Relaxed structures from a DFT study of COOH adsorbed on Co(0001)

They can include metastable forms and reference structures, such as a clean host or a free molecule. Learned potentials proposed many of the starting structures, and made any amorphous part.

A slab (CCo64HO2, net moment 103.4 μB), relaxed in rev-vdW-DF2 with the first 32 atoms held:
68
Lattice="9.913 0 0 -4.9565 8.5849 0 0 0 22.5" pbc="T T F"
Co 0 1.431 6
Co 2.478 1.431 6
Co 4.957 1.431 6
Co 7.435 1.431 6
Co -1.239 3.577 6
Co 1.239 3.577 6
Co 3.717 3.577 6
Co 6.196 3.577 6
Co -2.478 5.723 6
Co 0 5.723 6
Co 2.478 5.723 6
Co 4.957 5.723 6
Co -3.717 7.87 6
Co -1.239 7.87 6
Co 1.239 7.87 6
Co 3.717 7.87 6
Co 1.239 0.715 8.001
Co 3.717 0.715 8.001
Co 6.196 0.715 8.001
Co 8.674 0.715 8.001
Co 0 2.862 8.001
Co 2.478 2.862 8.001
Co 4.957 2.862 8.001
Co 7.435 2.862 8.001
Co -1.239 5.008 8.001
Co 1.239 5.008 8.001
Co 3.717 5.008 8.001
Co 6.196 5.008 8.001
Co -2.478 7.154 8.001
Co 0 7.154 8.001
Co 2.478 7.154 8.001
Co 4.957 7.154 8.001
Co 0.006 1.427 10.035
Co 2.485 1.424 10.034
Co 4.962 1.424 10.041
Co 7.44 1.422 10.034
Co -1.23 3.571 10.032
Co 1.247 3.572 10.037
Co 3.727 3.572 10.036
Co 6.201 3.577 10.023
Co -2.477 5.713 10.037
Co 0.007 5.718 10.038
Co 2.486 5.72 10.039
Co -3.722 7.858 10.048
Co -1.234 7.866 10.04
Co 1.246 7.867 10.038
Co 4.974 5.728 10.066
Co 3.736 7.86 10.051
Co 1.248 0.728 11.966
Co 3.721 0.717 11.981
Co 6.201 0.717 11.983
Co 8.67 0.729 11.973
Co 0.002 2.862 11.977
Co 2.483 2.857 11.976
Co 4.965 2.851 11.973
Co 7.438 2.861 11.966
Co -1.228 4.998 11.977
Co 1.239 5.001 11.979
Co 3.712 4.988 11.969
Co -2.451 7.147 11.965
Co 0.007 7.15 11.982
Co 2.463 7.154 11.971
Co 6.213 4.983 12.055
Co 4.951 7.179 12.071
C 5.852 5.562 13.805
O 5.202 6.631 13.989
H 6.715 4.114 14.636
O 6.229 4.918 14.918

A slab (CCo64HO2, net moment 103.5 μB), relaxed in rev-vdW-DF2 with the first 32 atoms held:
68
Lattice="9.913 0 0 -4.9565 8.5849 0 0 0 22.5" pbc="T T F"
Co 0 1.431 6
Co 2.478 1.431 6
Co 4.957 1.431 6
Co 7.435 1.431 6
Co -1.239 3.577 6
Co 1.239 3.577 6
Co 3.717 3.577 6
Co 6.196 3.577 6
Co -2.478 5.723 6
Co 0 5.723 6
Co 2.478 5.723 6
Co 4.957 5.723 6
Co -3.717 7.87 6
Co -1.239 7.87 6
Co 1.239 7.87 6
Co 3.717 7.87 6
Co 1.239 0.715 8.001
Co 3.717 0.715 8.001
Co 6.196 0.715 8.001
Co 8.674 0.715 8.001
Co 0 2.862 8.001
Co 2.478 2.862 8.001
Co 4.957 2.862 8.001
Co 7.435 2.862 8.001
Co -1.239 5.008 8.001
Co 1.239 5.008 8.001
Co 3.717 5.008 8.001
Co 6.196 5.008 8.001
Co -2.478 7.154 8.001
Co 0 7.154 8.001
Co 2.478 7.154 8.001
Co 4.957 7.154 8.001
Co 0.005 1.428 10.032
Co 2.479 1.428 10.041
Co 4.962 1.424 10.032
Co 7.441 1.427 10.035
Co -1.232 3.574 10.035
Co 3.721 3.573 10.024
Co 6.203 3.573 10.03
Co -2.47 5.722 10.032
Co 4.962 5.723 10.024
Co -3.715 7.87 10.041
Co -1.238 7.869 10.034
Co 1.255 7.861 10.05
Co 3.716 7.858 10.05
Co 1.249 3.584 10.05
Co 0.015 5.714 10.05
Co 2.491 5.716 10.071
Co 1.231 0.72 11.98
Co 3.716 0.724 11.98
Co 6.195 0.729 11.973
Co 8.675 0.712 11.972
Co 2.495 2.849 11.976
Co 0.004 2.863 11.973
Co 4.97 2.855 11.969
Co 7.441 2.858 11.975
Co -1.251 5.002 11.973
Co 1.209 5.014 12.049
Co 3.783 4.971 12.025
Co 6.208 5 11.968
Co 4.976 7.146 11.976
Co -2.486 7.152 11.98
Co -0.042 7.179 11.959
Co 2.458 7.179 12.048
C 3.102 5.37 13.696
O 1.981 6.013 13.755
H 4.463 4.596 14.724
O 3.625 5.075 14.887

A slab (CCo64HO2, net moment 103.5 μB), relaxed in rev-vdW-DF2 with the first 32 atoms held:
68
Lattice="9.913 0 0 -4.9565 8.5849 0 0 0 22.5" pbc="T T F"
Co 0 1.431 6
Co 2.478 1.431 6
Co 4.957 1.431 6
Co 7.435 1.431 6
Co -1.239 3.577 6
Co 1.239 3.577 6
Co 3.717 3.577 6
Co 6.196 3.577 6
Co -2.478 5.723 6
Co 0 5.723 6
Co 2.478 5.723 6
Co 4.957 5.723 6
Co -3.717 7.87 6
Co -1.239 7.87 6
Co 1.239 7.87 6
Co 3.717 7.87 6
Co 1.239 0.715 8.001
Co 3.717 0.715 8.001
Co 6.196 0.715 8.001
Co 8.674 0.715 8.001
Co 0 2.862 8.001
Co 2.478 2.862 8.001
Co 4.957 2.862 8.001
Co 7.435 2.862 8.001
Co -1.239 5.008 8.001
Co 1.239 5.008 8.001
Co 3.717 5.008 8.001
Co 6.196 5.008 8.001
Co -2.478 7.154 8.001
Co 0 7.154 8.001
Co 2.478 7.154 8.001
Co 4.957 7.154 8.001
Co 0.005 1.428 10.032
Co 2.479 1.429 10.041
Co 4.962 1.424 10.033
Co 7.441 1.427 10.035
Co -1.232 3.574 10.035
Co 1.249 3.584 10.05
Co 3.721 3.573 10.024
Co 6.203 3.573 10.03
Co -2.469 5.722 10.032
Co 4.962 5.723 10.024
Co -3.715 7.87 10.041
Co -1.238 7.869 10.034
Co 0.016 5.714 10.05
Co 2.492 5.715 10.071
Co 1.255 7.861 10.05
Co 3.716 7.858 10.05
Co 1.231 0.72 11.98
Co 3.715 0.724 11.98
Co 6.195 0.729 11.973
Co 8.675 0.712 11.973
Co 2.496 2.849 11.976
Co 0.004 2.863 11.972
Co 4.97 2.856 11.97
Co 7.441 2.858 11.976
Co -1.252 5.002 11.973
Co 1.208 5.013 12.049
Co 3.783 4.971 12.026
Co 6.209 5 11.967
Co 4.977 7.147 11.976
Co -2.486 7.152 11.98
Co -0.042 7.179 11.959
Co 2.458 7.177 12.048
C 3.111 5.387 13.696
O 1.972 6 13.754
H 4.502 4.672 14.726
O 3.652 5.131 14.889

A slab (CCo64HO2, net moment 103.6 μB), relaxed in rev-vdW-DF2 with the first 32 atoms held:
68
Lattice="9.913 0 0 -4.9565 8.5849 0 0 0 22.5" pbc="T T F"
Co 0 1.431 6
Co 2.478 1.431 6
Co 4.957 1.431 6
Co 7.435 1.431 6
Co -1.239 3.577 6
Co 1.239 3.577 6
Co 3.717 3.577 6
Co 6.196 3.577 6
Co -2.478 5.723 6
Co 0 5.723 6
Co 2.478 5.723 6
Co 4.957 5.723 6
Co -3.717 7.87 6
Co -1.239 7.87 6
Co 1.239 7.87 6
Co 3.717 7.87 6
Co 1.239 0.715 8.001
Co 3.717 0.715 8.001
Co 6.196 0.715 8.001
Co 8.674 0.715 8.001
Co 0 2.862 8.001
Co 2.478 2.862 8.001
Co 4.957 2.862 8.001
Co 7.435 2.862 8.001
Co -1.239 5.008 8.001
Co 1.239 5.008 8.001
Co 3.717 5.008 8.001
Co 6.196 5.008 8.001
Co -2.478 7.154 8.001
Co 0 7.154 8.001
Co 2.478 7.154 8.001
Co 4.957 7.154 8.001
Co 0.009 1.427 10.036
Co 2.486 1.426 10.033
Co 4.969 1.429 10.04
Co 7.445 1.428 10.033
Co -1.23 3.574 10.036
Co 1.248 3.574 10.033
Co 3.728 3.575 10.026
Co 6.203 3.583 10.047
Co -2.479 5.713 10.049
Co 0.007 5.723 10.032
Co 2.487 5.723 10.025
Co -3.719 7.861 10.05
Co -1.227 7.869 10.032
Co 1.252 7.87 10.042
Co 4.96 5.714 10.073
Co 3.734 7.86 10.052
Co 1.248 0.725 11.974
Co 3.727 0.725 11.978
Co 6.21 0.722 11.98
Co 8.682 0.716 11.975
Co 0.004 2.857 11.975
Co 2.479 2.856 11.973
Co 4.953 2.853 11.973
Co 7.443 2.861 11.972
Co -1.218 5.003 11.972
Co 1.234 5.002 11.969
Co 3.659 4.975 12.02
Co -2.43 7.179 11.958
Co 0.015 7.155 11.977
Co 2.466 7.153 11.978
Co 4.979 7.174 12.045
Co 6.242 5.006 12.056
C 4.253 5.558 13.677
O 5.5 5.922 13.77
O 3.543 5.609 14.809
H 4.138 5.928 15.528

A slab (CCo64HO2, net moment 103.5 μB), relaxed in rev-vdW-DF2 with the first 32 atoms held:
68
Lattice="9.913 0 0 -4.9565 8.5849 0 0 0 22.5" pbc="T T F"
Co 0 1.431 6
Co 2.478 1.431 6
Co 4.957 1.431 6
Co 7.435 1.431 6
Co -1.239 3.577 6
Co 1.239 3.577 6
Co 3.717 3.577 6
Co 6.196 3.577 6
Co -2.478 5.723 6
Co 0 5.723 6
Co 2.478 5.723 6
Co 4.957 5.723 6
Co -3.717 7.87 6
Co -1.239 7.87 6
Co 1.239 7.87 6
Co 3.717 7.87 6
Co 1.239 0.715 8.001
Co 3.717 0.715 8.001
Co 6.196 0.715 8.001
Co 8.674 0.715 8.001
Co 0 2.862 8.001
Co 2.478 2.862 8.001
Co 4.957 2.862 8.001
Co 7.435 2.862 8.001
Co -1.239 5.008 8.001
Co 1.239 5.008 8.001
Co 3.717 5.008 8.001
Co 6.196 5.008 8.001
Co -2.478 7.154 8.001
Co 0 7.154 8.001
Co 2.478 7.154 8.001
Co 4.957 7.154 8.001
Co 0.008 1.426 10.037
Co 2.488 1.425 10.036
Co 4.963 1.43 10.025
Co 7.442 1.424 10.035
Co -1.233 3.571 10.039
Co 1.247 3.573 10.038
Co 6.198 3.566 10.035
Co -2.473 5.719 10.039
Co 0.007 5.72 10.037
Co 4.951 5.712 10.048
Co -3.71 7.863 10.033
Co -1.234 7.864 10.042
Co 1.244 7.863 10.036
Co 3.723 7.865 10.035
Co 3.735 3.582 10.065
Co 2.496 5.713 10.051
Co 1.243 0.71 11.976
Co 3.723 0.704 11.974
Co 6.199 0.714 11.973
Co 8.68 0.715 11.976
Co 2.472 2.843 11.967
Co 4.974 2.834 12.044
Co 0.001 2.855 11.979
Co 7.447 2.855 11.978
Co -1.232 5.005 11.981
Co 1.223 5.007 11.971
Co 6.223 5.002 11.962
Co -2.476 7.154 11.981
Co 0.005 7.152 11.982
Co 2.477 7.165 11.973
Co 4.966 7.166 11.965
Co 3.711 5.035 12.074
C 4.626 3.385 13.801
O 3.98 4.461 14.001
O 5.022 2.696 14.881
H 4.718 3.19 15.679
